Relaxed crystal structures

Ba2Cu3O5 (Cmmm), relaxed in r2SCAN:
{"group": "Cmmm", "cell": {"a": 3.975, "b": 19.5, "c": 3.856}, "sites": [["Ba", "4i", 0, 0.1032, 0], ["Cu", "2c", 0.5, 0, 0.5], ["Cu", "4j", 0, 0.3017, 0.5], ["O", "2d", 0, 0, 0.5], ["O", "4j", 0, 0.2054, 0.5], ["O", "4j", 0, 0.3999, 0.5]]}
